Relaxed structures from a DFT study of an adlayer of iPr-amd on Ni-terminated δ-Ni2Si(100) (axes b < a < c)

They can include metastable forms and reference structures, such as a clean host or a free molecule. Learned potentials proposed many of the starting structures, and made any amorphous part.

A slab (C16H34N4Ni72Si36), relaxed in rev-vdW-DF2 with the first 48 atoms held:
162
Lattice="13.1821 0 0 -5.6624 11.904 0 0 0 27.5" pbc="T T F"
Ni -0.02 1.707 6
Ni 10.021 3.691 6
Ni 6.881 5.675 6
Ni 3.74 7.659 6
Ni 0.599 9.643 6
Ni -2.542 11.627 6
Ni 4.464 1.849 6.646
Ni 1.323 3.833 6.646
Ni -1.818 5.817 6.646
Ni 8.223 7.801 6.646
Ni 5.083 9.785 6.646
Ni 1.942 11.769 6.646
Si 8.826 1.8 6.872
Si 5.686 3.784 6.872
Si 2.545 5.768 6.872
Si -0.596 7.752 6.872
Si -3.737 9.736 6.872
Si 6.305 11.72 6.872
Si 2.235 1.8 7.232
Si -0.905 3.784 7.232
Si 9.136 5.768 7.232
Si 5.995 7.752 7.232
Si 2.854 9.736 7.232
Si -0.286 11.72 7.232
Ni 11.055 1.849 7.459
Ni 7.914 3.833 7.459
Ni 4.773 5.817 7.459
Ni 1.632 7.801 7.459
Ni -1.508 9.785 7.459
Ni -4.649 11.769 7.459
Ni 6.571 1.707 8.104
Ni 3.43 3.691 8.104
Ni 0.289 5.675 8.104
Ni -2.851 7.659 8.104
Ni 7.19 9.643 8.104
Ni 4.049 11.627 8.104
Ni 3.47 0.277 8.508
Ni 0.33 2.261 8.508
Ni 10.371 4.245 8.508
Ni 7.23 6.229 8.508
Ni 4.09 8.213 8.508
Ni 0.949 10.197 8.508
Ni 12.169 0.135 9.154
Ni 9.028 2.119 9.154
Ni 5.887 4.103 9.154
Ni 2.747 6.087 9.154
Ni -0.394 8.071 9.154
Ni -3.535 10.055 9.154
Si 7.809 0.18 9.336
Si 4.671 2.168 9.329
Si 1.524 4.17 9.358
Si -1.63 6.134 9.371
Si 8.426 8.103 9.375
Si 5.284 10.099 9.358
Si 1.177 0.159 9.772
Si 11.237 2.137 9.788
Si 8.097 4.131 9.753
Si 4.931 6.079 9.805
Si 1.816 8.069 9.768
Si -1.327 10.069 9.766
Ni 5.559 0.099 9.914
Ni 2.422 2.106 9.874
Ni -0.723 4.082 9.915
Ni 6.177 8.028 9.926
Ni 3.04 10.024 9.919
Ni 9.314 6.041 10.004
Ni 10.047 0.237 10.526
Ni 6.89 2.205 10.501
Ni 7.503 10.139 10.534
Ni 3.76 4.159 10.601
Ni 0.571 6.178 10.565
Ni -2.529 8.155 10.566
Ni 0.042 1.825 11.037
Ni 3.807 7.737 11.026
Ni 0.638 9.686 11.025
Ni -2.518 11.713 11.009
Ni 10.08 3.767 11.062
Ni 6.863 5.726 11.071
Ni 4.459 1.836 11.557
Ni 1.328 3.884 11.587
Ni -1.856 5.818 11.63
Ni 8.214 7.684 11.622
Ni 5.09 9.77 11.603
Ni 1.924 11.731 11.564
Si -3.793 9.695 12.009
Si 8.8 1.712 12.142
Ni 7.894 3.805 12.076
Ni 1.652 7.75 12.115
Si 2.233 1.812 12.157
Ni 11.07 1.812 12.199
Si 5.626 3.736 12.238
Si -0.914 3.801 12.249
Ni 4.688 5.807 12.249
Si -0.645 7.72 12.181
Si 2.861 9.725 12.243
Ni -1.516 9.819 12.159
Si -0.28 11.734 12.245
Ni -4.689 11.774 12.166
Si 5.989 7.726 12.263
Si 6.247 11.628 12.356
Si 2.466 5.637 12.642
Si 9.197 5.73 12.579
Ni 6.571 1.689 12.855
Ni 7.217 9.594 12.902
Ni 4.009 11.601 12.902
Ni 0.181 5.694 13.01
Ni -2.869 7.784 12.959
Ni 3.418 3.579 13.057
H 9.157 3.474 13.972
H 2.058 7.745 14.217
N 9.21 5.447 14.431
N 1.732 5.727 14.404
H -2.502 10.388 14.479
H 8.201 9.918 14.638
H 2.058 0.803 14.65
H 4.49 1.529 14.794
N -3.336 7.644 14.813
N 2.67 3.634 14.866
C 9.119 4.047 14.917
H 6.954 4.231 15.145
C 1.947 7.053 15.085
H 11.267 3.88 15.156
C 1.854 4.595 15.218
H 4.093 6.736 15.181
H 7.586 2.58 15.33
C 9.398 6.487 15.281
H 0.778 1.78 15.392
H -0.177 7.416 15.376
H -1.347 9.393 15.391
C -2.339 9.859 15.431
C 1.794 1.385 15.548
C 7.784 3.642 15.564
C 8.355 9.442 15.64
C 10.353 3.596 15.7
C -3.425 8.822 15.702
C 4.247 1.962 15.777
C 2.818 2.493 15.808
H 10.342 2.497 15.788
C 3.274 7.073 15.838
H 7.563 8.698 15.801
C 0.776 7.606 15.896
H 4.968 2.766 15.985
H 0.902 8.696 15.986
H 3.498 8.099 16.168
H -2.34 10.608 16.239
H 0.109 5.176 16.313
H 1.771 0.69 16.402
H 8.239 10.249 16.38
H 4.367 1.178 16.542
C 0.99 4.543 16.457
H 0.641 3.525 16.661
H 7.771 3.736 16.661
H 10.401 4.016 16.717
C 9.071 6.327 16.749
H 3.253 6.427 16.731
H -3.26 8.48 16.738
H 2.652 2.886 16.825
H 0.722 7.194 16.914
H 8.717 5.326 16.981
H 8.284 7.034 17.048
H 1.53 4.899 17.351
H 9.956 6.534 17.371

A slab (C16H34N4Ni72Si36), relaxed in rev-vdW-DF2 with the first 48 atoms held:
162
Lattice="13.1821 0 0 -5.6624 11.904 0 0 0 27.5" pbc="T T F"
Ni -0.02 1.707 6
Ni 10.021 3.691 6
Ni 6.881 5.675 6
Ni 3.74 7.659 6
Ni 0.599 9.643 6
Ni -2.542 11.627 6
Ni 4.464 1.849 6.646
Ni 1.323 3.833 6.646
Ni -1.818 5.817 6.646
Ni 8.223 7.801 6.646
Ni 5.083 9.785 6.646
Ni 1.942 11.769 6.646
Si 8.826 1.8 6.872
Si 5.686 3.784 6.872
Si 2.545 5.768 6.872
Si -0.596 7.752 6.872
Si -3.737 9.736 6.872
Si 6.305 11.72 6.872
Si 2.235 1.8 7.232
Si -0.905 3.784 7.232
Si 9.136 5.768 7.232
Si 5.995 7.752 7.232
Si 2.854 9.736 7.232
Si -0.286 11.72 7.232
Ni 11.055 1.849 7.459
Ni 7.914 3.833 7.459
Ni 4.773 5.817 7.459
Ni 1.632 7.801 7.459
Ni -1.508 9.785 7.459
Ni -4.649 11.769 7.459
Ni 6.571 1.707 8.104
Ni 3.43 3.691 8.104
Ni 0.289 5.675 8.104
Ni -2.851 7.659 8.104
Ni 7.19 9.643 8.104
Ni 4.049 11.627 8.104
Ni 3.47 0.277 8.508
Ni 0.33 2.261 8.508
Ni 10.371 4.245 8.508
Ni 7.23 6.229 8.508
Ni 4.09 8.213 8.508
Ni 0.949 10.197 8.508
Ni 12.169 0.135 9.154
Ni 9.028 2.119 9.154
Ni 5.887 4.103 9.154
Ni 2.747 6.087 9.154
Ni -0.394 8.071 9.154
Ni -3.535 10.055 9.154
Si 7.807 0.182 9.343
Si 4.672 2.166 9.328
Si 1.525 4.169 9.355
Si -1.63 6.134 9.37
Si 8.426 8.104 9.364
Si 5.282 10.1 9.352
Si 1.176 0.158 9.774
Si 11.234 2.137 9.791
Si 8.097 4.13 9.757
Si 4.934 6.079 9.805
Si 1.816 8.068 9.768
Si -1.326 10.071 9.763
Ni 5.557 0.097 9.924
Ni 2.421 2.104 9.874
Ni -0.723 4.08 9.914
Ni 6.177 8.03 9.92
Ni 3.037 10.025 9.919
Ni 9.313 6.044 10.003
Ni 10.042 0.238 10.529
Ni 6.891 2.204 10.503
Ni 7.504 10.14 10.533
Ni 3.761 4.159 10.598
Ni 0.571 6.175 10.563
Ni -2.527 8.158 10.557
Ni 0.035 1.821 11.039
Ni 3.808 7.736 11.022
Ni 0.637 9.679 11.028
Ni -2.525 11.71 11.014
Ni 10.078 3.767 11.063
Ni 6.875 5.729 11.078
Ni 4.458 1.832 11.553
Ni 1.328 3.876 11.583
Ni -1.858 5.813 11.626
Ni 8.217 7.707 11.608
Ni 5.082 9.773 11.593
Ni 1.916 11.729 11.572
Si -3.794 9.709 12.024
Ni 7.898 3.795 12.087
Ni 1.659 7.74 12.116
Si 8.792 1.704 12.17
Si 2.233 1.81 12.158
Ni 11.06 1.814 12.206
Si 5.632 3.737 12.227
Si -0.916 3.795 12.246
Ni 4.689 5.807 12.247
Si -0.637 7.72 12.179
Si 2.856 9.722 12.242
Ni -1.518 9.816 12.155
Ni -4.698 11.776 12.177
Si 5.985 7.727 12.252
Si -0.292 11.73 12.264
Si 6.238 11.632 12.355
Si 2.466 5.624 12.638
Si 9.177 5.744 12.563
Ni 6.56 1.688 12.86
Ni -2.859 7.77 12.932
Ni 7.194 9.596 12.893
Ni 4.005 11.594 12.906
Ni 3.434 3.575 13.049
Ni 0.178 5.684 13.004
H 9.056 3.537 14.025
H 2.055 7.715 14.227
N 9.115 5.528 14.414
N 1.722 5.694 14.396
H 2.462 0.732 14.646
N -3.454 7.724 14.745
H -3.167 9.742 14.662
H 7.534 9.232 14.806
H 4.77 1.798 14.905
N 2.706 3.623 14.862
C 9.044 4.147 14.949
H 11.199 3.983 15.111
C 1.932 7.017 15.089
H 6.88 4.236 15.168
C 1.857 4.559 15.204
C 9.206 6.615 15.231
H 4.075 6.692 15.213
H 1.025 1.535 15.319
H -0.192 7.391 15.337
C -3.558 9.045 15.421
C 2.076 1.278 15.522
H 7.606 2.664 15.559
C 10.307 3.744 15.711
C 7.741 3.755 15.655
C 8.183 9.488 15.684
C 2.929 2.512 15.824
H 8.138 10.577 15.825
C 4.414 2.17 15.881
H 10.297 2.657 15.886
C 3.248 7.03 15.86
C 0.749 7.559 15.886
H 0.879 8.647 16.004
H 5.008 3.055 16.149
H 3.471 8.054 16.196
H 0.078 5.09 16.269
H -1.592 8.951 16.324
H 2.109 0.595 16.386
C 0.963 4.464 16.419
H 4.587 1.387 16.636
H 0.621 3.433 16.578
H 7.546 6.395 16.568
C 8.639 6.517 16.625
H 7.711 9.005 16.552
C -2.616 9.216 16.619
H 7.729 3.997 16.728
H 10.402 4.242 16.69
H 3.213 6.38 16.75
H 2.652 2.881 16.825
H 0.667 7.123 16.892
H -2.615 10.274 16.925
H 9.038 5.645 17.154
H 8.86 7.4 17.221
H 1.472 4.796 17.339
H -2.887 8.616 17.498

A slab (C16H34N4Ni72Si36), relaxed in rev-vdW-DF2 with the first 48 atoms held:
162
Lattice="13.1821 0 0 -5.6624 11.904 0 0 0 27.5" pbc="T T F"
Ni -0.02 1.707 6
Ni 10.021 3.691 6
Ni 6.881 5.675 6
Ni 3.74 7.659 6
Ni 0.599 9.643 6
Ni -2.542 11.627 6
Ni 4.464 1.849 6.646
Ni 1.323 3.833 6.646
Ni -1.818 5.817 6.646
Ni 8.223 7.801 6.646
Ni 5.083 9.785 6.646
Ni 1.942 11.769 6.646
Si 8.826 1.8 6.872
Si 5.686 3.784 6.872
Si 2.545 5.768 6.872
Si -0.596 7.752 6.872
Si -3.737 9.736 6.872
Si 6.305 11.72 6.872
Si 2.235 1.8 7.232
Si -0.905 3.784 7.232
Si 9.136 5.768 7.232
Si 5.995 7.752 7.232
Si 2.854 9.736 7.232
Si -0.286 11.72 7.232
Ni 11.055 1.849 7.459
Ni 7.914 3.833 7.459
Ni 4.773 5.817 7.459
Ni 1.632 7.801 7.459
Ni -1.508 9.785 7.459
Ni -4.649 11.769 7.459
Ni 6.571 1.707 8.104
Ni 3.43 3.691 8.104
Ni 0.289 5.675 8.104
Ni -2.851 7.659 8.104
Ni 7.19 9.643 8.104
Ni 4.049 11.627 8.104
Ni 3.47 0.277 8.508
Ni 0.33 2.261 8.508
Ni 10.371 4.245 8.508
Ni 7.23 6.229 8.508
Ni 4.09 8.213 8.508
Ni 0.949 10.197 8.508
Ni 12.169 0.135 9.154
Ni 9.028 2.119 9.154
Ni 5.887 4.103 9.154
Ni 2.747 6.087 9.154
Ni -0.394 8.071 9.154
Ni -3.535 10.055 9.154
Si 7.8 0.178 9.276
Si 4.661 2.169 9.341
Si 1.53 4.15 9.348
Si -1.622 6.13 9.277
Si 8.421 8.122 9.342
Si 5.29 10.102 9.347
Si 1.19 0.148 9.784
Si 11.238 2.123 9.784
Si 8.086 4.121 9.782
Si 4.949 6.1 9.783
Si 1.815 8.075 9.784
Si -1.337 10.073 9.782
Ni 5.556 0.108 9.903
Ni 2.42 2.09 9.917
Ni -0.718 4.074 9.889
Ni 9.316 6.06 9.903
Ni 6.18 8.042 9.917
Ni 3.042 10.026 9.888
Ni 3.75 4.2 10.531
Ni 7.509 10.152 10.531
Ni 10.048 0.211 10.588
Ni 6.877 2.222 10.582
Ni 0.626 6.163 10.589
Ni -2.546 8.174 10.583
Ni 0.024 1.766 11.039
Ni 10.059 3.744 11.044
Ni 6.906 5.741 11.045
Ni 3.783 7.718 11.039
Ni 0.636 9.696 11.044
Ni -2.517 11.693 11.045
Ni -1.825 5.814 11.48
Ni 1.934 11.766 11.479
Ni 4.493 1.805 11.582
Ni 1.278 3.833 11.591
Ni 8.252 7.758 11.582
Ni 5.038 9.785 11.59
Si 8.814 1.775 12.047
Si -0.609 7.728 12.048
Si 2.233 1.785 12.233
Ni 11.064 1.837 12.222
Si 5.654 3.691 12.187
Si -0.933 3.809 12.199
Ni 7.911 3.844 12.213
Ni 4.738 5.786 12.206
Si 9.177 5.766 12.238
Si 5.992 7.737 12.233
Ni 1.642 7.789 12.221
Si -3.769 9.643 12.191
Ni -1.512 9.796 12.214
Si 2.826 9.761 12.197
Ni -4.684 11.737 12.206
Si -0.245 11.718 12.239
Si 2.454 5.686 12.259
Si 6.214 11.638 12.259
Ni 3.414 3.648 12.863
Ni 7.172 9.601 12.864
Ni 6.716 1.622 13.038
Ni 0.125 5.741 13.034
Ni -2.707 7.574 13.038
Ni 3.884 11.691 13.032
H 4.479 2.313 14.604
H 0.735 3.3 14.562
H 8.219 8.218 14.603
H 4.45 9.224 14.556
H 6.245 4.177 14.8
H -3.234 10.11 14.813
N 7.205 1.47 14.903
H 2.445 5.131 14.937
N -0.333 5.943 14.884
N -2.226 7.416 14.903
H 6.187 11.027 14.933
N 3.422 11.884 14.881
H -0.835 3.356 15.405
H 2.879 9.304 15.398
C 8.278 0.892 15.472
C 0.237 3.591 15.497
H 8.431 6.728 15.547
C -1.147 6.848 15.474
C 3.955 9.522 15.491
H 4.67 0.823 15.554
C 4.838 1.911 15.569
C 8.581 7.818 15.566
C 6.312 2.244 15.814
C 6.561 3.755 15.766
C 0.447 5.074 15.816
C -3.133 8.172 15.816
C -2.908 9.687 15.775
C 4.188 11.001 15.811
H 7.627 3.998 15.894
C 1.938 5.418 15.875
H -1.846 9.948 15.901
C 5.685 11.322 15.871
H 11.536 0.492 16.017
H 2.11 6.496 16.021
H 0.66 2.979 16.31
H 4.368 8.903 16.304
H 4.225 2.354 16.37
H 7.961 8.248 16.368
H 5.988 4.261 16.559
H -3.487 10.179 16.573
H 2.421 4.868 16.698
H 6.159 10.764 16.694
H 6.503 1.905 16.842
H 0.034 5.207 16.825
H -2.938 7.832 16.843
H 3.777 11.139 16.822
C 8.669 1.344 16.885
C -0.762 7.306 16.885
H 9.743 1.211 17.044
H 8.456 2.41 17.013
H 0.314 7.19 17.043
H -0.992 8.368 17.015
H 8.138 0.799 17.681
H -1.284 6.752 17.682

A slab (C24H51N6Ni72Si36), relaxed in rev-vdW-DF2 with the first 48 atoms held:
189
Lattice="13.1821 0 0 -5.6624 11.904 0 0 0 27.5" pbc="T T F"
Ni -0.02 1.707 6
Ni 10.021 3.691 6
Ni 6.881 5.675 6
Ni 3.74 7.659 6
Ni 0.599 9.643 6
Ni -2.542 11.627 6
Ni 4.464 1.849 6.646
Ni 1.323 3.833 6.646
Ni -1.818 5.817 6.646
Ni 8.223 7.801 6.646
Ni 5.083 9.785 6.646
Ni 1.942 11.769 6.646
Si 8.826 1.8 6.872
Si 5.686 3.784 6.872
Si 2.545 5.768 6.872
Si -0.596 7.752 6.872
Si -3.737 9.736 6.872
Si 6.305 11.72 6.872
Si 2.235 1.8 7.232
Si -0.905 3.784 7.232
Si 9.136 5.768 7.232
Si 5.995 7.752 7.232
Si 2.854 9.736 7.232
Si -0.286 11.72 7.232
Ni 11.055 1.849 7.459
Ni 7.914 3.833 7.459
Ni 4.773 5.817 7.459
Ni 1.632 7.801 7.459
Ni -1.508 9.785 7.459
Ni -4.649 11.769 7.459
Ni 6.571 1.707 8.104
Ni 3.43 3.691 8.104
Ni 0.289 5.675 8.104
Ni -2.851 7.659 8.104
Ni 7.19 9.643 8.104
Ni 4.049 11.627 8.104
Ni 3.47 0.277 8.508
Ni 0.33 2.261 8.508
Ni 10.371 4.245 8.508
Ni 7.23 6.229 8.508
Ni 4.09 8.213 8.508
Ni 0.949 10.197 8.508
Ni 12.169 0.135 9.154
Ni 9.028 2.119 9.154
Ni 5.887 4.103 9.154
Ni 2.747 6.087 9.154
Ni -0.394 8.071 9.154
Ni -3.535 10.055 9.154
Si 7.793 0.188 9.289
Si 1.523 4.136 9.346
Si -1.611 6.129 9.338
Si 8.425 8.11 9.255
Si 5.289 10.107 9.33
Si 4.647 2.171 9.384
Si 1.189 0.159 9.765
Si 11.242 2.115 9.791
Si 8.091 4.103 9.777
Si 4.954 6.099 9.764
Si 1.8 8.094 9.771
Si -1.332 10.078 9.788
Ni 5.549 0.119 9.911
Ni -0.726 4.068 9.921
Ni 9.331 6.049 9.882
Ni 6.176 8.043 9.862
Ni 3.045 10.04 9.854
Ni 2.413 2.084 9.988
Ni 0.605 6.177 10.53
Ni 10.049 0.195 10.593
Ni 6.849 2.217 10.616
Ni 3.753 4.193 10.561
Ni -2.502 8.156 10.572
Ni 7.477 10.128 10.571
Ni 10.07 3.734 11.042
Ni 6.925 5.715 11.028
Ni 3.76 7.735 11.022
Ni 0.645 9.743 11.031
Ni 0.031 1.79 11.064
Ni -2.492 11.721 11.069
Ni 8.219 7.764 11.442
Ni 1.927 11.782 11.502
Ni 1.322 3.793 11.586
Ni -1.848 5.824 11.585
Ni 5.104 9.754 11.578
Ni 4.423 1.86 11.654
Si 8.812 1.748 12.044
Si 2.502 5.767 12.043
Si -3.743 9.691 12.008
Si 2.868 9.73 12.12
Ni -4.684 11.748 12.106
Ni 11.064 1.806 12.226
Si 5.636 3.715 12.217
Ni 7.912 3.825 12.204
Ni 4.785 5.834 12.164
Si 9.131 5.776 12.193
Si -0.69 7.688 12.247
Si 6.026 7.741 12.15
Ni 1.576 7.816 12.184
Ni -1.487 9.795 12.228
Si -0.281 11.779 12.249
Si -0.912 3.788 12.253
Si 6.238 11.591 12.254
Si 2.254 1.836 12.54
Ni 3.42 3.837 12.948
Ni 0.278 5.663 12.879
Ni -3.016 7.729 12.986
Ni 7.337 9.459 13.019
Ni 3.948 11.579 13.016
Ni 6.613 1.697 13.101
H -4.204 11.664 13.949
H 1.273 10.533 14.162
N 2.061 1.667 14.383
H 3.373 9.086 14.621
H 3.086 5.845 14.721
H -1.68 6.841 14.726
H 5.716 6.935 14.741
H 5.626 9.443 14.716
N 3.019 11.652 14.726
N 2.787 3.823 14.755
H 8.051 4.33 14.767
H 6.277 4.438 14.763
H 0.575 5.23 14.756
N -3.494 7.766 14.839
N 7.578 8.838 14.847
C 1.548 0.377 14.882
N 7.341 1.697 14.933
H -0.416 1.281 14.983
C 1.936 10.681 15.038
C 8.503 1.047 15.083
H -2.177 11.353 15.116
H 7.114 11.426 15.142
C 2.189 2.737 15.21
H 10.608 1.2 15.3
C 0.124 0.436 15.435
H 9.789 2.791 15.418
C 7.149 4.185 15.386
C 2.654 5.134 15.444
H 1.858 8.543 15.379
C 2.608 9.349 15.365
C 8.572 8.164 15.461
C 6.226 8.923 15.483
C 1.196 5.557 15.634
C -2.333 7.164 15.557
H -1.192 8.995 15.619
C 9.721 1.724 15.677
H 1.125 6.649 15.717
C 5.602 7.544 15.654
C -3.095 11.501 15.707
H 4.9 2.54 15.752
H 9.857 5.24 15.796
C 7.052 2.761 15.926
H 4.529 7.648 15.855
H -3.506 10.51 15.947
H 0.286 11.804 15.931
H 7.184 4.898 16.225
C 1.046 11.072 16.219
C -2.59 5.859 16.33
C -1.505 8.203 16.316
H -1.649 5.288 16.371
H 3.093 9.406 16.354
H 0.074 0.521 16.528
C 5.67 2.518 16.539
H 0.501 2.753 16.544
H 0.717 5.112 16.517
H 4.553 5.173 16.489
H 6.047 6.994 16.494
H 2.848 0.096 16.648
C 1.596 2.662 16.596
H 0.537 10.172 16.595
H 5.274 10.535 16.613
H 7.791 2.665 16.739
C 3.491 5.31 16.718
H -0.601 7.73 16.732
H 9.725 1.622 16.777
C 6.058 9.78 16.773
C 8.434 7.824 16.937
H 6.975 10.311 17.05
H 1.646 11.489 17.046
H 5.624 1.554 17.059
H 1.824 1.706 17.074
H 3.352 6.336 17.091
H 8.206 6.756 17.057
H -2.042 8.679 17.149
H 1.971 3.454 17.24
H 5.444 3.307 17.271
H 10.25 6.002 17.363
H 7.649 8.393 17.428
H 3.232 4.629 17.537
H -3.815 8.019 17.472
H 5.75 9.16 17.63

A slab (C24H51N6Ni72Si36), relaxed in rev-vdW-DF2 with the first 48 atoms held:
189
Lattice="13.1821 0 0 -5.6624 11.904 0 0 0 27.5" pbc="T T F"
Ni -0.02 1.707 6
Ni 10.021 3.691 6
Ni 6.881 5.675 6
Ni 3.74 7.659 6
Ni 0.599 9.643 6
Ni -2.542 11.627 6
Ni 4.464 1.849 6.646
Ni 1.323 3.833 6.646
Ni -1.818 5.817 6.646
Ni 8.223 7.801 6.646
Ni 5.083 9.785 6.646
Ni 1.942 11.769 6.646
Si 8.826 1.8 6.872
Si 5.686 3.784 6.872
Si 2.545 5.768 6.872
Si -0.596 7.752 6.872
Si -3.737 9.736 6.872
Si 6.305 11.72 6.872
Si 2.235 1.8 7.232
Si -0.905 3.784 7.232
Si 9.136 5.768 7.232
Si 5.995 7.752 7.232
Si 2.854 9.736 7.232
Si -0.286 11.72 7.232
Ni 11.055 1.849 7.459
Ni 7.914 3.833 7.459
Ni 4.773 5.817 7.459
Ni 1.632 7.801 7.459
Ni -1.508 9.785 7.459
Ni -4.649 11.769 7.459
Ni 6.571 1.707 8.104
Ni 3.43 3.691 8.104
Ni 0.289 5.675 8.104
Ni -2.851 7.659 8.104
Ni 7.19 9.643 8.104
Ni 4.049 11.627 8.104
Ni 3.47 0.277 8.508
Ni 0.33 2.261 8.508
Ni 10.371 4.245 8.508
Ni 7.23 6.229 8.508
Ni 4.09 8.213 8.508
Ni 0.949 10.197 8.508
Ni 12.169 0.135 9.154
Ni 9.028 2.119 9.154
Ni 5.887 4.103 9.154
Ni 2.747 6.087 9.154
Ni -0.394 8.071 9.154
Ni -3.535 10.055 9.154
Si 8.422 8.111 9.249
Si 7.803 0.199 9.349
Si -1.607 6.125 9.336
Si 4.649 2.168 9.377
Si 1.523 4.136 9.357
Si 5.287 10.113 9.357
Si 1.186 0.158 9.767
Si 11.222 2.101 9.809
Si 8.105 4.103 9.76
Si 4.95 6.106 9.76
Si 1.8 8.095 9.77
Si -1.327 10.078 9.785
Ni 5.552 0.114 9.923
Ni -0.726 4.06 9.922
Ni 9.329 6.051 9.88
Ni 6.176 8.047 9.874
Ni 3.042 10.043 9.87
Ni 2.412 2.081 10.001
Ni 0.615 6.176 10.519
Ni 10.047 0.175 10.616
Ni 6.862 2.21 10.551
Ni 3.743 4.205 10.561
Ni -2.505 8.151 10.561
Ni 7.476 10.133 10.585
Ni 6.916 5.73 11.025
Ni 3.755 7.745 11.007
Ni 0.67 9.757 11.034
Ni 0.005 1.783 11.068
Ni 10.1 3.734 11.05
Ni -2.499 11.718 11.069
Ni 8.234 7.775 11.438
Ni 4.416 1.864 11.635
Ni 1.322 3.783 11.605
Ni -1.856 5.814 11.578
Ni 5.109 9.734 11.607
Ni 1.942 11.823 11.574
Si -3.733 9.704 12.017
Si 5.656 3.788 12.134
Ni 7.941 3.799 12.094
Si 2.49 5.734 12.13
Si 2.858 9.719 12.141
Ni -4.688 11.756 12.113
Ni 11.025 1.787 12.25
Si 9.123 5.784 12.191
Ni 4.762 5.866 12.161
Si -0.681 7.677 12.21
Si 6.05 7.737 12.171
Ni 1.584 7.798 12.184
Ni -1.475 9.79 12.193
Si -0.915 3.764 12.259
Si 6.237 11.58 12.289
Si -0.29 11.781 12.263
Si 8.786 1.675 12.564
Si 2.235 1.849 12.571
Ni 3.477 3.808 12.946
Ni 0.263 5.65 12.858
Ni 6.49 1.798 12.989
Ni -2.985 7.73 12.971
Ni 7.363 9.445 13.047
Ni 3.982 11.481 13.076
H -4.485 11.795 13.989
N 8.043 1.807 14.319
H 8.912 3.673 14.291
N 1.986 1.723 14.41
H 0.877 9.985 14.384
H 5.013 7.657 14.668
N 3.081 3.714 14.808
H -1.321 7.643 14.85
N -3.347 7.848 14.844
N 2.943 11.504 14.775
C 1.361 0.49 14.92
H -2.338 5.359 14.934
N 7.664 8.789 14.872
H 4.13 5.446 14.961
H 1.744 6.069 14.974
H 1.525 8.479 15.032
H 5.883 9.785 15.01
C 7.87 0.638 15.072
H -0.522 1.552 15.065
C 8.516 3.012 15.088
H 3.532 9.574 15.075
H -2.42 11.352 15.093
H 6.567 3.96 15.154
C 2.334 2.729 15.259
C 1.393 9.548 15.251
H 6.862 11.709 15.27
H 10.443 2.068 15.406
C -0.037 0.676 15.521
C 8.676 8.117 15.459
C 2.757 10.221 15.509
C 3.454 4.891 15.63
C -2.119 7.424 15.58
C 6.406 9.036 15.632
C 5.487 7.805 15.652
C -3.326 11.516 15.7
C 7.441 3.816 15.809
C -2.019 5.914 15.828
H 6.068 1.455 15.881
C 2.267 5.817 15.915
H 6.039 6.881 15.877
H -3.786 10.535 15.88
C 9.681 2.608 15.989
H -0.968 5.644 16.029
H 7.849 4.811 16.05
H 0.725 9.627 16.122
C 6.817 0.701 16.155
H 0.641 11.647 16.275
H 10.148 3.497 16.431
H 2.625 6.757 16.365
H 4.69 7.921 16.402
H -0.042 0.789 16.614
H 0.706 3.016 16.614
H 1.54 5.367 16.607
H -1.837 9.32 16.625
H 2.641 0.04 16.668
C 1.768 2.73 16.659
H 7.116 3.351 16.75
H -2.613 5.579 16.691
H 9.352 1.956 16.816
H 4.726 3.571 16.834
C -1.731 8.243 16.82
C 4.267 4.566 16.905
C 8.512 7.621 16.891
H 5.075 5.3 17.028
H -0.672 8.041 17.042
C 6.567 9.699 17.023
C 3.051 10.347 17.011
H 7.255 0.98 17.128
H 1.823 1.744 17.128
H 9.163 6.764 17.071
H 7.487 7.296 17.082
H 7.534 10.207 17.117
H 5.792 10.465 17.15
H 3.903 11.015 17.194
H 2.282 3.438 17.305
H 3.299 9.356 17.422
H 8.756 8.395 17.63
H 2.189 10.725 17.575
H -2.303 7.99 17.721
H 3.663 4.605 17.823
H 6.464 8.99 17.855
